Relaxed surfaces of Te5Zn4Ge (P3m1)

Miller indices refer to the conventional cell with roughly a = 4.3 Å, c = 17.9 Å. A slab's termination, or an adsorbate's site, needn't be the most stable one. Unless it was free, the lattice is the bulk crystal's, which may come from another functional.

A (11-20) slab (5 Ge, 25 Te and 20 Zn atoms), relaxed in r2SCAN+rVV10:
50
Lattice="7.4169 0 0 0 17.6669 0 0 0 22.8243" pbc="T T F"
Te 6.182 3.568 6.919
Te 1.239 7.052 6.898
Te 3.699 10.573 6.922
Te 6.086 14.063 6.974
Te 3.836 17.463 7.109
Ge 0.985 15.406 7.401
Zn 1.006 4.603 7.634
Zn 3.46 8.108 7.642
Zn 5.931 1.141 7.676
Zn 5.886 11.629 7.758
Ge 4.842 15.507 9.03
Zn 2.655 0.791 9.201
Zn 5.088 4.292 9.194
Zn 0.149 7.788 9.169
Zn 2.604 11.327 9.173
Te 0.152 17.476 9.249
Te 2.597 3.427 9.273
Te 5.065 6.944 9.288
Te 0.131 10.425 9.284
Te 2.427 14.011 9.261
Zn 6.189 0.745 11.412
Te 6.293 3.398 11.412
Zn 1.361 4.311 11.412
Te 1.324 6.956 11.412
Zn 3.806 7.867 11.412
Te 3.799 10.522 11.412
Zn 6.331 11.359 11.412
Te 6.136 13.941 11.412
Ge 1.085 15.236 11.412
Te 3.77 17.489 11.412
Te 5.065 6.944 13.536
Te 0.131 10.425 13.541
Zn 2.655 0.791 13.623
Te 2.597 3.427 13.551
Zn 5.088 4.292 13.63
Te 2.427 14.011 13.563
Te 0.152 17.476 13.575
Zn 0.149 7.788 13.655
Zn 2.604 11.327 13.651
Ge 4.842 15.507 13.794
Zn 5.931 1.141 15.148
Zn 5.886 11.629 15.066
Zn 1.006 4.603 15.19
Zn 3.46 8.108 15.182
Ge 0.985 15.406 15.423
Te 3.836 17.463 15.715
Te 6.182 3.568 15.906
Te 1.239 7.052 15.927
Te 3.699 10.573 15.902
Te 6.086 14.063 15.851

A (11-21) slab (5 Ge, 25 Te and 20 Zn atoms), relaxed in r2SCAN+rVV10 with the first 18 atoms held:
50
Lattice="7.4169 0 0 3.7084 17.7962 0 0 0 24.6318" pbc="T T F"
Te 3.708 10.197 10.535
Zn 6.181 11.062 10.64
Te 6.181 13.686 10.958
Ge 8.653 15.065 11.125
Te 3.708 17.175 11.381
Zn 2.472 0.342 11.498
Te 2.472 2.952 11.814
Zn 4.945 3.822 11.919
Te 4.945 6.443 12.237
Zn 7.417 7.317 12.343
Te 7.417 9.939 12.661
Zn 2.472 10.805 12.766
Te 9.889 13.428 13.084
Ge 4.945 14.807 13.251
Te 7.417 16.918 13.507
Zn 6.181 0.085 13.623
Te 6.181 2.695 13.94
Zn 1.236 3.564 14.045
Te 3.709 17.635 7.204
Te 2.372 3.613 7.367
Te 4.849 7.109 7.792
Zn 2.114 1.113 7.909
Zn 4.591 4.582 8.218
Te 7.277 10.617 8.275
Zn 7.073 8.084 8.647
Te 9.606 14.136 8.706
Zn 9.486 11.606 9.142
Ge 4.508 15.612 9.061
Zn 6.103 0.633 9.304
Te 7.414 17.41 9.309
Te 6.209 3.233 9.704
Zn 1.291 4.088 9.701
Te 8.677 6.705 10.123
Zn 3.749 7.575 10.124
Te 8.677 6.196 14.361
Zn 3.765 7.017 14.546
Te 3.757 9.66 14.758
Zn 6.25 10.502 14.968
Te 6.182 13.173 15.169
Zn 2.205 0.245 15.265
Ge 8.684 14.517 15.315
Zn 4.572 3.677 15.709
Te 3.705 16.735 15.78
Zn 7.089 7.168 16.135
Te 2.32 2.589 16.271
Zn 9.552 10.64 16.471
Te 4.858 6.027 16.723
Ge 4.756 14.477 17.142
Te 7.337 9.537 17.15
Te 9.869 13.039 17.374

A (11-22) slab (5 Ge, 25 Te and 20 Zn atoms), relaxed in r2SCAN+rVV10 with the first 21 atoms held:
50
Lattice="7.4169 0 0 0 18.1785 0 0 0 25.9168" pbc="T T F"
Te 1.236 6.308 10.887
Zn 3.708 7.163 11.094
Te 0 17.066 11.292
Zn 2.472 18.009 11.52
Te 3.708 9.73 11.717
Zn 6.181 10.578 11.922
Te 2.472 2.386 12.139
Zn 4.945 3.237 12.346
Te 6.181 13.146 12.544
Ge 1.236 14.496 12.872
Te 4.945 5.804 12.968
Zn 0 6.659 13.175
Te 3.708 16.562 13.372
Zn 6.181 17.505 13.601
Te 0 9.226 13.797
Zn 2.472 10.073 14.003
Te 6.181 1.881 14.22
Zn 1.236 2.732 14.427
Te 2.472 12.641 14.625
Te 1.236 5.299 15.049
Ge 4.945 13.991 14.952
Te 0.005 18.095 7.122
Te 2.323 3.71 7.773
Zn 2.078 1.199 7.97
Zn 4.576 4.472 8.749
Te 4.798 7.016 8.669
Ge 1.211 16.157 8.826
Te 3.617 17.639 9.141
Zn 6.258 0.36 9.396
Te 7.216 10.418 9.471
Zn 7.037 7.848 9.599
Te 6.164 2.901 10.043
Zn 1.268 3.76 10.189
Te 2.488 13.679 10.348
Zn 2.043 11.131 10.41
Ge 4.719 14.965 11.088
Zn 2.048 17.484 15.237
Zn 3.731 6.176 15.339
Te 0.014 15.989 15.262
Te 3.703 8.746 15.874
Zn 4.568 2.663 16.077
Zn 6.181 9.727 16.161
Te 2.329 1.476 16.493
Te 6.144 12.281 16.748
Zn 7.007 6.095 16.881
Ge 1.259 13.336 17.128
Te 4.8 4.854 17.35
Zn 1.98 9.527 17.691
Te 7.196 8.301 18.134
Te 2.444 11.72 18.796

A (10-10) slab (6 Ge, 30 Te and 24 Zn atoms), relaxed in r2SCAN+rVV10 with the first 26 atoms held:
60
Lattice="8.5643 0 0 0 17.6669 0 0 0 25.3853" pbc="T T F"
Zn 2.141 4.368 10.838
Zn 6.423 4.368 10.838
Te 2.141 7.01 10.838
Te 6.423 7.01 10.838
Ge 2.141 15.434 10.838
Ge 6.423 15.434 10.838
Zn 0 7.889 12.075
Zn 4.282 7.889 12.075
Te 0 10.531 12.075
Te 4.282 10.531 12.075
Te 0 17.56 12.075
Te 4.282 17.56 12.075
Zn 2.141 0.864 13.311
Zn 6.423 0.864 13.311
Te 2.141 3.493 13.311
Te 6.423 3.493 13.311
Zn 2.141 11.403 13.311
Zn 6.423 11.403 13.311
Te 2.141 14.045 13.311
Te 6.423 14.045 13.311
Zn 0 4.368 14.547
Zn 4.282 4.368 14.547
Te 0 7.01 14.547
Te 4.282 7.01 14.547
Ge 0 15.434 14.547
Ge 4.282 15.434 14.547
Te 4.288 7.261 6.944
Ge 8.56 15.705 7.55
Zn 4.286 5.164 8.242
Te 2.153 10.782 8.173
Te 6.412 10.791 8.187
Te 1.928 17.574 8.283
Te 6.64 17.586 8.279
Zn 2.631 8.352 8.669
Zn 5.935 8.36 8.672
Zn 4.286 17.194 9.355
Te 0.001 3.722 9.462
Zn 0.007 11.298 9.543
Te 4.28 14.193 9.514
Zn 4.274 11.513 9.582
Zn 0.009 1.143 9.709
Te 4.283 3.213 9.704
Te 0.002 14.031 9.756
Zn 2.142 8.083 15.303
Te 6.421 10.528 15.813
Te 6.408 17.567 15.808
Te 2.137 10.585 15.902
Te 2.149 17.624 15.901
Zn 6.419 7.76 16.048
Zn 8.464 1.34 16.381
Zn 4.375 1.356 16.409
Zn 4.312 11.884 16.384
Zn 8.528 11.885 16.379
Te 0.169 3.722 17.109
Te 4.114 3.743 17.118
Te 8.447 14.281 17.14
Te 4.4 14.267 17.169
Zn 6.429 4.778 17.585
Ge 2.146 15.538 17.92
Te 6.442 7.15 18.461
